Relaxed structures from a DFT study of an O vacancy holding one H in amorphous In-Ga-Zn oxide (In:Ga:Zn = 3:1:1)

They can include metastable forms and reference structures, such as a clean host or a free molecule. Learned potentials proposed many of the starting structures, and made any amorphous part.

A periodic cell (Ga14HIn42O97Zn14, charge +1), relaxed in r2SCAN:
168
Lattice="13.011 0 0 0 13.011 0 0 0 13.011" pbc="T T T"
Zn 0.962 8.215 0.118
O 3.927 1.966 0.222
O 5.038 9.855 0.239
In 1.741 2.891 0.407
O 12.412 9.49 0.497
In 5.831 0.945 0.657
In 8.653 11.43 0.685
In 11.443 3.539 0.772
O 2.7 4.809 0.752
Zn 6.534 8.768 0.925
Ga 3.535 10.867 0.919
O 12.551 0.219 1.036
H 0.204 3.866 1.047
In 4.55 3.838 1.057
O 6.307 5.168 1.132
In 0.246 11.322 1.197
Zn 10.866 8.635 1.335
In 7.728 3.483 1.433
O 9.583 4.498 1.44
O 2.142 11.901 1.594
O 8.04 9.726 1.711
O 4.666 12.386 1.709
O 7.373 12.817 1.666
O 1.166 7.557 1.906
O 5.926 2.556 2.004
O 2.097 2.167 2.315
O 10.018 12.195 2.269
Zn 11.447 0.628 2.489
In 2.154 5.877 2.549
O 5.83 7.837 2.567
O 3.312 9.683 2.555
O 11.658 2.572 2.743
Ga 5.803 6.023 2.741
In 3.013 0.369 2.776
Zn 8.782 0.585 2.805
O 4.097 5.163 2.983
O 8.619 2.508 3.073
O 10.531 8.908 3.141
O 12.966 10.592 3.172
In 6.079 12.235 3.306
In 1.47 9.027 3.411
Ga 4.739 9.053 3.448
In 0.644 2.547 3.715
O 1.163 4.54 3.741
O 11.402 5.465 3.799
In 8.048 9.038 3.765
In 10.2 3.822 3.863
O 8.625 7.035 3.897
In 10.85 10.875 3.85
O 6.08 10.273 3.952
Zn 10.541 7.165 4.058
O 4.605 0.38 4.216
O 6.254 5.298 4.34
O 11.761 12.851 4.261
O 7.665 0.258 4.432
O 1.63 0.48 4.448
O 1.742 7.178 4.533
O 8.97 10.659 4.752
In 7.759 2.316 5.039
In 4.465 4.364 4.992
In 0.119 5.78 5.027
In 0.519 11.806 5
O 4.325 8.601 5.165
O 10.029 2.321 5.335
O 1.426 9.95 5.346
O 3.176 2.734 5.5
O 8.575 4.297 5.48
In 7.673 6.247 5.608
Ga 4.468 1.373 5.721
O 12.986 2.465 5.708
O 11.852 7.404 5.673
Ga 8.237 12.026 5.716
O 7.28 8.454 5.845
O 5.797 2.705 5.863
O 11.682 10.707 5.947
In 11.41 0.944 6.02
In 5.635 9.841 6.231
In 2.907 7.643 6.302
In 1.723 1.382 6.489
O 3.696 5.624 6.466
In 12.89 9.058 6.473
O 6.625 11.717 6.494
O 9.726 12.631 6.681
O 10.978 4.72 6.88
O 0.182 12.953 6.921
Ga 9.565 3.505 6.984
O 0.68 5.231 6.953
O 3.577 0.461 7.084
O 8.042 1.996 7.16
O 6.521 5.456 7.266
O 9.002 6.782 7.317
In 11.074 6.669 7.51
Ga 10.585 10.976 7.472
In 12.553 3.564 7.576
O 1.304 8.074 7.568
O 3.975 10.409 7.656
O 10.902 2.126 7.831
In 6.607 3.404 7.84
In 2.474 4.613 7.839
In 8.219 8.662 7.814
O 11.22 9.017 7.91
O 4.214 7.632 8.049
O 1.516 2.733 8.14
O 8.943 10.521 8.232
Ga 5.063 6.031 8.254
O 6.359 9.5 8.263
In 9.302 0.876 8.443
Zn 6.804 11.434 8.415
Ga 3.613 12.092 8.355
O 8.598 4.038 8.609
O 4.504 4.163 8.621
Zn 13.003 12.612 8.884
Ga 4.583 9.185 9.005
O 11.078 11.999 8.973
In 8.104 5.909 9.246
O 1.957 12.103 9.259
O 5.176 12.197 9.429
O 7.908 12.695 9.441
O 11.934 6.867 9.473
O 2.313 5.807 9.572
In 1.439 7.748 9.605
O 12.426 3.777 9.671
O 8.82 7.781 9.748
Ga 11.503 8.682 9.689
O 6.106 6.26 9.793
O 6.353 2.592 9.857
Zn 6.293 0.682 10.093
O 12.673 0.987 10.238
In 1.313 2.353 10.222
O 2.946 9.099 10.178
O 9.414 1.846 10.338
O 3.42 1.913 10.306
Zn 11.233 2.422 10.299
Ga 4.633 3.256 10.277
O 0.134 9.382 10.268
In 9.379 11.461 10.351
O 5.361 9.275 10.715
O 10.44 9.675 10.848
Zn 8.059 3.165 10.889
In 12.692 5.394 10.943
In 1.898 10.842 10.953
O 8.062 5.066 11.395
In 5.659 11.155 11.513
O 1.339 4.001 11.561
In 8.61 8.629 11.607
In 2.763 5.582 11.697
O 1.007 6.915 11.669
O 4.684 4.37 11.752
Zn 12.001 10.259 11.775
O 7.847 10.569 11.773
O 6.252 0.056 11.903
Zn 3.316 0.671 11.854
In 6.059 6.046 11.879
Ga 3.957 8.784 11.916
O 0.204 11.722 11.955
O 3.567 11.796 12.011
Ga 12.679 0.555 12.19
Zn 9.463 1.175 12.246
O 1.406 1.29 12.164
O 9.91 12.316 12.23
O 11.188 4.974 12.259
O 4.174 7.018 12.282
O 11.326 1.97 12.387
O 7.326 7.442 12.741
O 7.946 2.286 12.756
In 9.381 5.86 12.846
O 2.387 9.566 12.76
O 10.093 7.766 12.881

A periodic cell (Ga14HIn42O97Zn14, charge +1), relaxed in HSE06:
168
Lattice="13.011 0 0 0 13.011 0 0 0 13.011" pbc="T T T"
Zn 0.979 8.202 0.126
O 3.915 1.989 0.226
O 5.022 9.87 0.239
In 1.776 2.885 0.414
O 12.42 9.476 0.488
In 5.778 0.919 0.684
In 8.631 11.438 0.7
In 11.477 3.512 0.755
O 2.727 4.802 0.755
Zn 6.516 8.781 0.947
Ga 3.524 10.861 0.927
O 12.52 0.16 1.008
In 4.586 3.856 1.018
H 0.226 3.845 1.054
O 6.324 5.171 1.149
In 0.252 11.295 1.191
Zn 10.874 8.624 1.324
In 7.751 3.476 1.405
O 9.618 4.469 1.404
O 2.133 11.887 1.601
O 8.023 9.745 1.735
O 4.64 12.387 1.735
O 7.339 12.811 1.679
O 5.946 2.563 1.943
O 1.206 7.555 1.918
O 2.045 2.113 2.316
O 9.993 12.208 2.285
Zn 11.461 0.601 2.483
In 2.171 5.869 2.545
O 5.798 7.833 2.579
O 3.306 9.685 2.578
O 11.661 2.557 2.731
Ga 5.798 6.02 2.748
In 2.981 0.342 2.809
Zn 8.745 0.588 2.817
O 4.099 5.159 2.997
O 8.604 2.526 3.078
O 10.548 8.907 3.135
O 12.966 10.584 3.166
In 6.061 12.235 3.324
In 1.47 9.025 3.423
Ga 4.729 9.053 3.472
In 0.63 2.573 3.706
O 1.129 4.56 3.704
O 11.379 5.453 3.842
In 8.04 9.053 3.78
In 10.851 10.868 3.846
In 10.208 3.8 3.855
O 8.616 7.064 3.928
O 6.068 10.279 3.96
Zn 10.533 7.169 4.068
O 4.602 0.392 4.215
O 11.759 12.834 4.268
O 6.246 5.313 4.353
O 7.648 0.267 4.451
O 1.636 0.443 4.477
O 1.736 7.184 4.545
O 8.974 10.666 4.743
In 4.476 4.373 5.01
In 0.121 5.79 5.02
In 0.503 11.795 5.014
In 7.775 2.323 5.054
O 4.311 8.621 5.191
O 10.036 2.32 5.325
O 1.391 9.945 5.347
O 3.191 2.74 5.485
O 8.582 4.295 5.491
In 7.673 6.244 5.615
Ga 4.471 1.382 5.72
O 12.994 2.456 5.69
O 11.852 7.394 5.691
Ga 8.243 12.024 5.714
O 5.811 2.697 5.878
O 7.273 8.462 5.857
In 11.413 0.945 6.009
O 11.676 10.694 5.956
In 5.64 9.841 6.242
In 2.903 7.635 6.308
In 1.726 1.384 6.477
O 3.678 5.623 6.465
In 12.881 9.046 6.482
O 6.641 11.7 6.495
O 9.727 12.632 6.681
O 10.973 4.714 6.934
O 0.683 5.2 6.919
O 0.178 12.965 6.915
Ga 9.565 3.503 6.995
O 3.577 0.471 7.079
O 8.073 2.021 7.171
O 6.499 5.444 7.242
O 8.985 6.794 7.328
In 11.052 6.667 7.509
Ga 10.584 10.973 7.479
In 12.559 3.555 7.564
O 1.303 8.068 7.566
O 3.989 10.423 7.658
O 10.913 2.117 7.813
In 6.622 3.417 7.838
In 2.461 4.626 7.845
In 8.206 8.669 7.819
O 11.218 9.009 7.912
O 1.525 2.736 8.127
O 4.199 7.622 8.069
O 8.947 10.512 8.231
Ga 5.071 6.033 8.254
O 6.353 9.497 8.266
In 9.32 0.866 8.44
Zn 6.803 11.438 8.418
Ga 3.624 12.104 8.351
O 8.585 4.062 8.62
O 4.486 4.193 8.631
Zn 13.007 12.614 8.873
Ga 4.574 9.193 9
O 11.069 11.996 8.978
In 8.122 5.927 9.259
O 1.971 12.09 9.252
O 5.185 12.214 9.425
O 7.93 12.693 9.446
O 11.882 6.846 9.473
O 2.246 5.801 9.575
In 1.446 7.763 9.604
O 12.463 3.765 9.66
Ga 11.481 8.663 9.688
O 6.351 2.601 9.837
O 6.128 6.251 9.779
O 8.803 7.8 9.752
Zn 6.32 0.685 10.106
O 12.712 0.984 10.233
In 1.325 2.369 10.217
O 2.932 9.111 10.175
O 3.42 1.942 10.31
O 9.442 1.856 10.309
Zn 11.269 2.405 10.293
Ga 4.641 3.272 10.267
O 0.118 9.352 10.251
In 9.375 11.444 10.362
O 5.332 9.315 10.709
Zn 8.083 3.185 10.863
In 12.728 5.389 10.909
O 10.436 9.664 10.858
In 1.919 10.856 10.95
O 8.091 5.102 11.394
In 5.65 11.169 11.524
O 1.361 3.999 11.568
In 8.588 8.625 11.615
O 4.703 4.388 11.742
In 2.76 5.584 11.694
O 1.011 6.91 11.666
Zn 3.315 0.686 11.846
Zn 12.029 10.235 11.755
O 7.836 10.565 11.781
O 6.212 0.074 11.921
In 6.06 6.071 11.858
Ga 3.953 8.797 11.912
O 0.224 11.707 11.938
O 3.563 11.805 12.01
Ga 12.709 0.543 12.184
Zn 9.485 1.177 12.214
O 1.411 1.304 12.167
O 4.162 7.023 12.233
O 9.863 12.308 12.237
O 11.259 4.965 12.257
O 11.357 1.956 12.374
O 8.005 2.328 12.721
O 7.25 7.499 12.709
In 9.455 5.817 12.812
O 2.39 9.569 12.757
O 10.034 7.747 12.906

A periodic cell (Ga14In42O98Zn14), relaxed in r2SCAN:
168
Lattice="13.011 0 0 0 13.011 0 0 0 13.011" pbc="T T T"
Zn 1.03 8.183 0.117
O 5.1 9.78 0.184
In 6.126 0.867 0.46
In 1.353 2.904 0.474
O 12.527 9.44 0.462
In 8.804 11.365 0.701
O 2.557 4.704 0.761
In 11.149 3.318 0.857
Zn 6.57 8.718 0.934
Ga 3.607 10.795 0.854
O 12.796 0.266 1.034
In 4.337 3.555 1.051
O 6.188 5.105 1.131
In 0.256 11.29 1.22
In 7.582 3.503 1.313
Zn 10.91 8.813 1.333
O 10.042 1.597 1.503
O 9.475 4.546 1.545
O 2.228 11.813 1.564
O 4.831 12.35 1.56
O 8.031 9.681 1.743
O 7.666 12.859 1.706
O 10.628 11.338 1.789
O 5.822 2.381 1.867
O 12.915 3.136 1.917
O 1.265 7.56 1.919
Zn 11.27 0.259 2.143
O 2.669 2.229 2.07
In 2.201 5.873 2.523
O 3.425 9.617 2.513
O 5.947 7.753 2.614
In 3.182 0.279 2.67
Ga 5.792 5.924 2.773
Zn 8.812 1.2 2.913
O 4.107 5.083 2.942
O 10.473 8.732 3.172
O 0.052 10.475 3.167
In 6.253 12.21 3.182
O 7.99 3.109 3.286
In 1.608 9.03 3.443
Ga 4.841 9.008 3.436
In 1.097 2.572 3.635
In 8.154 8.87 3.728
In 10.906 10.713 3.8
In 9.718 4.241 3.875
O 1.494 4.563 3.929
O 11.457 5.33 3.883
O 6.125 10.268 3.932
O 8.739 6.73 4.011
O 11.705 12.772 4.031
Zn 10.671 7.088 4.125
O 4.691 0.221 4.171
O 1.647 0.498 4.231
O 7.711 0.341 4.385
O 9.947 2.152 4.529
O 6.16 5.324 4.464
O 1.751 7.22 4.587
O 8.972 10.66 4.599
In 0.502 11.832 4.88
In 4.357 4.296 4.954
In 0.203 5.723 5.059
In 7.699 2.332 5.209
O 4.38 8.556 5.152
O 3.142 2.568 5.257
O 1.504 10.047 5.361
O 0.002 2.485 5.526
In 11.33 1.084 5.638
Ga 4.469 1.252 5.636
Ga 8.294 12.03 5.59
In 7.599 6.217 5.735
O 11.939 7.372 5.695
O 8.592 4.256 5.758
O 7.363 8.422 5.766
O 11.716 10.648 5.874
O 5.703 2.635 5.983
In 5.7 9.853 6.151
In 2.993 7.557 6.317
In 1.692 1.351 6.416
O 3.635 5.511 6.448
In 13.007 9.055 6.445
O 6.698 11.722 6.417
O 9.787 12.669 6.524
O 0.129 12.975 6.761
O 3.528 0.381 6.983
O 0.694 5.209 7.003
O 10.941 4.766 7.076
O 8.07 2.065 7.287
Ga 9.48 3.651 7.314
O 9.009 6.76 7.372
Ga 10.632 11.022 7.365
O 10.813 2.188 7.487
In 12.55 3.53 7.5
O 6.55 5.428 7.462
In 11.111 6.731 7.547
O 1.384 8.052 7.571
O 4.042 10.367 7.61
In 8.282 8.658 7.794
In 2.503 4.564 7.918
O 11.327 9.001 7.896
In 6.452 3.34 7.985
O 4.286 7.544 8.048
O 1.486 2.696 8.057
O 9.02 10.512 8.102
O 6.414 9.477 8.185
Zn 6.845 11.424 8.331
Ga 3.647 12.053 8.302
In 9.461 0.807 8.384
Ga 5.067 5.954 8.483
O 4.509 4.134 8.772
Zn 0.05 12.613 8.75
O 8.539 4.039 8.888
Ga 4.631 9.135 8.949
O 11.081 12.075 8.866
O 1.975 12.007 9.165
O 7.999 12.646 9.319
In 8.057 5.957 9.37
O 5.226 12.189 9.358
O 11.968 6.877 9.53
O 12.414 3.748 9.62
O 2.33 5.774 9.615
In 1.437 7.691 9.614
Ga 11.572 8.712 9.687
O 8.868 7.806 9.757
O 6.342 2.503 9.968
O 6.098 6.341 9.968
Zn 6.437 0.594 10.079
O 3.342 1.823 10.099
O 2.993 9.026 10.133
O 12.796 0.931 10.156
In 1.325 2.377 10.19
O 9.523 1.756 10.31
O 0.204 9.382 10.265
Zn 11.319 2.361 10.35
In 9.411 11.486 10.366
Ga 4.649 2.956 10.687
O 5.411 9.212 10.655
Zn 8.168 3.134 10.833
O 10.504 9.707 10.816
In 1.94 10.779 10.894
In 12.603 5.345 10.99
O 8.083 5.039 11.505
In 5.743 11.057 11.479
O 1.203 3.979 11.607
In 8.688 8.59 11.637
Zn 3.332 0.588 11.723
In 2.72 5.544 11.741
O 0.979 6.869 11.681
O 4.575 4.424 11.798
Zn 12.039 10.269 11.795
O 7.955 10.497 11.792
O 6.624 12.832 11.822
Ga 3.996 8.724 11.86
O 0.29 11.694 11.937
O 3.648 11.73 11.922
In 6.037 5.985 12.034
Ga 12.825 0.51 12.155
O 1.537 1.314 12.173
O 9.992 12.326 12.187
O 11.572 1.97 12.273
Zn 9.58 1.181 12.435
O 11.185 4.883 12.41
O 4.141 6.995 12.36
O 4.543 1.944 12.478
O 7.914 2.275 12.676
O 2.451 9.531 12.712
O 7.4 7.384 12.791
In 9.401 5.895 12.932
O 10.17 7.788 12.913

A periodic cell (Ga14HIn42O97Zn14, charge +1), relaxed in r2SCAN:
168
Lattice="13.011 0 0 0 13.011 0 0 0 13.011" pbc="T T T"
O 4.118 1.798 0.104
Zn 0.97 8.218 0.088
O 5.08 9.809 0.214
O 12.439 9.509 0.458
In 1.31 3.019 0.575
In 10.862 3.36 0.582
In 5.812 0.769 0.683
In 8.692 11.414 0.693
O 2.632 4.747 0.784
Zn 6.564 8.729 0.926
Ga 3.572 10.786 0.91
O 12.62 0.213 1.023
In 4.417 3.654 1.033
H 12.832 3.782 1.119
O 6.166 5.102 1.071
In 0.279 11.313 1.185
Zn 10.902 8.646 1.311
In 7.66 3.498 1.448
O 2.192 11.872 1.538
O 9.366 4.723 1.586
O 8.047 9.713 1.714
O 7.435 12.812 1.693
O 4.735 12.235 1.755
O 5.928 2.482 1.924
O 1.183 7.564 1.883
O 2.356 2.2 2.274
O 10.052 12.199 2.264
Zn 11.532 0.672 2.475
O 11.165 2.524 2.454
O 5.811 7.786 2.533
O 3.335 9.645 2.547
In 2.179 5.903 2.553
In 3.095 0.29 2.72
Ga 5.749 5.968 2.682
Zn 8.853 0.655 2.793
O 4.072 5.117 3.034
O 8.474 2.542 3.129
O 10.585 8.915 3.119
O 0.007 10.588 3.158
In 1.491 9.008 3.404
Ga 4.766 9.018 3.44
In 6.181 12.199 3.352
O 1.099 4.546 3.65
In 10.148 3.841 3.775
O 11.38 5.465 3.841
In 8.079 9.032 3.768
In 10.884 10.889 3.821
O 8.662 7.053 3.916
Zn 10.572 7.181 4.047
O 6.114 10.226 3.957
In 1.412 2.597 4.081
O 4.691 0.397 4.172
O 11.848 12.859 4.229
O 6.319 5.28 4.273
O 7.746 0.24 4.447
O 1.821 0.415 4.508
O 1.751 7.149 4.52
O 9.018 10.631 4.755
In 4.579 4.381 5.027
In 0.097 5.754 5.012
In 0.571 11.79 4.971
In 7.766 2.306 5.078
O 4.338 8.578 5.156
O 10.089 2.366 5.323
O 1.476 9.933 5.337
O 3.162 2.728 5.413
O 8.574 4.29 5.533
In 7.699 6.236 5.6
Ga 4.476 1.352 5.681
O 11.882 7.4 5.684
Ga 8.293 11.998 5.72
O 0.138 2.395 5.76
O 5.78 2.694 5.897
O 7.291 8.428 5.851
O 11.728 10.682 5.905
In 11.476 0.978 5.955
In 5.66 9.807 6.23
In 2.925 7.609 6.29
O 3.742 5.596 6.481
In 12.94 9.042 6.461
O 6.659 11.695 6.467
O 9.803 12.625 6.638
In 1.755 1.231 6.716
O 11.034 4.725 6.909
O 0.768 5.183 6.896
O 0.198 12.86 6.923
Ga 9.613 3.52 6.977
O 3.672 0.469 7.112
O 8.072 1.992 7.175
O 6.542 5.431 7.269
O 9.019 6.766 7.321
Ga 10.652 10.961 7.436
In 11.085 6.681 7.518
In 12.614 3.562 7.571
O 1.337 8.039 7.57
O 4.039 10.417 7.668
O 10.97 2.106 7.813
In 8.247 8.654 7.798
In 6.644 3.383 7.894
In 2.523 4.6 7.867
O 11.285 9.018 7.906
O 4.276 7.631 7.997
O 1.573 2.734 8.185
O 8.997 10.511 8.167
Ga 5.077 6.009 8.259
O 6.402 9.503 8.265
In 9.363 0.829 8.384
Zn 6.819 11.434 8.392
Ga 3.706 12.085 8.398
O 4.56 4.108 8.62
O 8.646 4.033 8.652
Zn 0.041 12.536 8.897
Ga 4.626 9.154 8.998
O 11.12 11.973 8.959
O 2.03 12.07 9.237
In 8.083 5.912 9.254
O 7.965 12.659 9.398
O 11.968 6.865 9.479
O 5.254 12.222 9.471
O 2.419 5.8 9.581
In 1.455 7.699 9.614
O 12.442 3.789 9.657
O 8.808 7.782 9.732
Ga 11.58 8.688 9.684
O 6.083 6.261 9.807
O 6.419 2.587 9.935
Zn 6.434 0.679 10.158
O 12.837 0.956 10.181
Zn 11.324 2.314 10.181
O 2.987 9.044 10.161
O 9.468 1.768 10.278
O 3.409 1.889 10.275
In 1.345 2.435 10.287
Ga 4.66 3.198 10.294
O 0.196 9.396 10.264
In 9.399 11.397 10.299
O 5.399 9.263 10.704
Zn 8.303 3.227 10.834
O 10.482 9.647 10.818
In 1.959 10.799 10.931
In 12.565 5.378 11.016
O 8.014 5.067 11.39
In 5.718 11.148 11.505
O 1.22 4.064 11.619
In 8.627 8.614 11.589
O 4.606 4.329 11.747
In 2.727 5.55 11.729
O 0.968 6.896 11.658
Zn 3.253 0.656 11.849
Zn 12 10.329 11.756
O 7.882 10.537 11.762
In 6.018 5.976 11.898
Ga 4.001 8.747 11.893
O 0.287 11.726 11.928
O 3.637 11.784 11.986
O 6.54 13.004 11.954
Zn 9.609 1.016 12.138
Ga 12.793 0.545 12.17
O 11.453 1.888 12.21
O 10.972 4.942 12.228
O 10.004 12.178 12.201
O 1.445 1.412 12.264
O 4.158 6.985 12.298
O 7.353 7.383 12.742
O 2.43 9.541 12.739
O 8.709 2.56 12.873
In 9.228 5.953 12.922
O 10.113 7.795 12.864

A periodic cell (Ga14HIn42O97Zn14, charge +1), relaxed in HSE06:
168
Lattice="13.011 0 0 0 13.011 0 0 0 13.011" pbc="T T T"
Zn 0.998 8.196 0.097
O 4.056 1.781 0.187
O 5.076 9.811 0.214
O 12.465 9.492 0.456
In 1.339 3.011 0.581
In 10.883 3.361 0.557
In 5.776 0.754 0.7
In 8.675 11.42 0.713
O 2.669 4.723 0.787
In 4.48 3.681 0.935
Zn 6.567 8.729 0.937
Ga 3.572 10.775 0.923
O 12.579 0.149 0.993
H 12.852 3.776 1.103
O 6.178 5.125 1.075
In 0.292 11.29 1.179
Zn 10.923 8.638 1.307
In 7.699 3.514 1.43
O 2.19 11.857 1.546
O 9.386 4.736 1.558
O 8.045 9.722 1.732
O 7.403 12.803 1.704
O 5.968 2.508 1.829
O 4.715 12.233 1.779
O 1.224 7.551 1.895
O 2.231 2.129 2.305
O 10.028 12.205 2.284
O 11.131 2.502 2.416
Zn 11.534 0.651 2.46
O 5.797 7.792 2.543
In 2.188 5.882 2.556
O 3.332 9.64 2.564
In 3.064 0.279 2.739
Ga 5.742 5.974 2.689
Zn 8.818 0.66 2.802
O 8.462 2.565 3.137
O 4.071 5.151 3.066
O 10.618 8.913 3.117
O 0.017 10.585 3.153
In 1.494 9.003 3.414
In 6.159 12.206 3.368
Ga 4.763 9.021 3.457
O 1.092 4.552 3.651
In 10.17 3.813 3.764
In 8.073 9.048 3.782
In 10.89 10.885 3.818
O 11.367 5.447 3.884
O 8.661 7.085 3.945
O 6.106 10.237 3.963
In 1.417 2.613 4.115
Zn 10.572 7.18 4.054
O 4.685 0.428 4.16
O 11.852 12.851 4.234
O 6.318 5.295 4.279
O 7.723 0.254 4.461
O 1.74 7.16 4.538
O 1.833 0.393 4.555
O 9.022 10.642 4.741
In 4.589 4.404 5.041
In 0.105 5.763 5.013
In 0.563 11.784 4.979
In 7.774 2.322 5.086
O 4.33 8.598 5.175
O 10.1 2.368 5.316
O 1.445 9.928 5.338
O 3.175 2.752 5.4
O 8.578 4.291 5.547
In 7.703 6.235 5.601
Ga 4.466 1.372 5.675
O 11.883 7.386 5.705
Ga 8.297 12 5.711
O 0.142 2.379 5.769
O 5.786 2.697 5.9
O 7.287 8.435 5.859
O 11.72 10.672 5.911
In 11.473 0.973 5.95
In 5.666 9.807 6.237
In 2.924 7.609 6.294
O 3.729 5.6 6.488
In 12.931 9.031 6.464
O 6.675 11.678 6.466
O 9.797 12.627 6.64
In 1.748 1.214 6.724
O 0.768 5.147 6.874
O 0.188 12.859 6.925
Ga 9.612 3.518 6.983
O 11.028 4.716 6.967
O 3.67 0.481 7.107
O 8.091 2.016 7.177
O 6.524 5.428 7.247
O 9.007 6.778 7.332
Ga 10.649 10.957 7.44
In 11.066 6.676 7.52
In 12.616 3.551 7.572
O 1.335 8.033 7.569
O 4.052 10.424 7.665
O 10.97 2.096 7.801
In 8.237 8.66 7.8
In 6.653 3.4 7.883
In 2.513 4.603 7.866
O 11.288 9.011 7.905
O 4.264 7.628 8.011
O 1.583 2.729 8.182
O 9.001 10.5 8.169
Ga 5.077 6.011 8.25
O 6.398 9.498 8.265
In 9.362 0.826 8.378
Zn 6.825 11.432 8.392
Ga 3.714 12.089 8.388
O 4.552 4.122 8.614
O 8.627 4.054 8.661
Zn 0.039 12.53 8.896
Ga 4.622 9.162 8.992
O 11.109 11.967 8.963
O 2.043 12.056 9.229
In 8.089 5.928 9.26
O 7.983 12.654 9.402
O 11.927 6.848 9.479
O 5.26 12.223 9.46
O 2.398 5.797 9.576
In 1.473 7.707 9.608
O 12.469 3.775 9.657
O 8.783 7.796 9.737
Ga 11.571 8.673 9.677
O 6.092 6.244 9.793
O 6.413 2.584 9.904
Zn 6.442 0.673 10.155
O 12.86 0.951 10.178
Zn 11.344 2.296 10.173
O 2.981 9.055 10.158
O 0.194 9.367 10.249
O 9.48 1.778 10.255
O 3.408 1.918 10.307
In 1.348 2.44 10.289
Ga 4.668 3.21 10.268
In 9.404 11.393 10.312
O 5.379 9.288 10.699
Zn 8.315 3.246 10.807
O 10.489 9.646 10.817
In 1.981 10.809 10.929
In 12.584 5.372 10.998
O 8.029 5.092 11.384
In 5.707 11.153 11.512
O 1.24 4.066 11.618
O 0.977 6.886 11.646
In 8.623 8.624 11.591
O 4.636 4.332 11.736
In 2.728 5.547 11.718
Zn 12.046 10.281 11.739
O 7.872 10.534 11.766
Zn 3.244 0.668 11.868
In 6.031 6.002 11.879
Ga 4.002 8.752 11.891
O 0.303 11.711 11.907
O 6.482 0.005 11.961
O 3.634 11.788 11.985
Zn 9.615 1.035 12.119
Ga 12.8 0.531 12.164
O 11.463 1.878 12.201
O 11.008 4.954 12.226
O 9.942 12.19 12.213
O 1.43 1.418 12.264
O 4.159 6.981 12.253
O 7.343 7.4 12.725
O 2.442 9.538 12.737
O 8.734 2.594 12.85
In 9.256 5.95 12.897
O 10.086 7.802 12.873
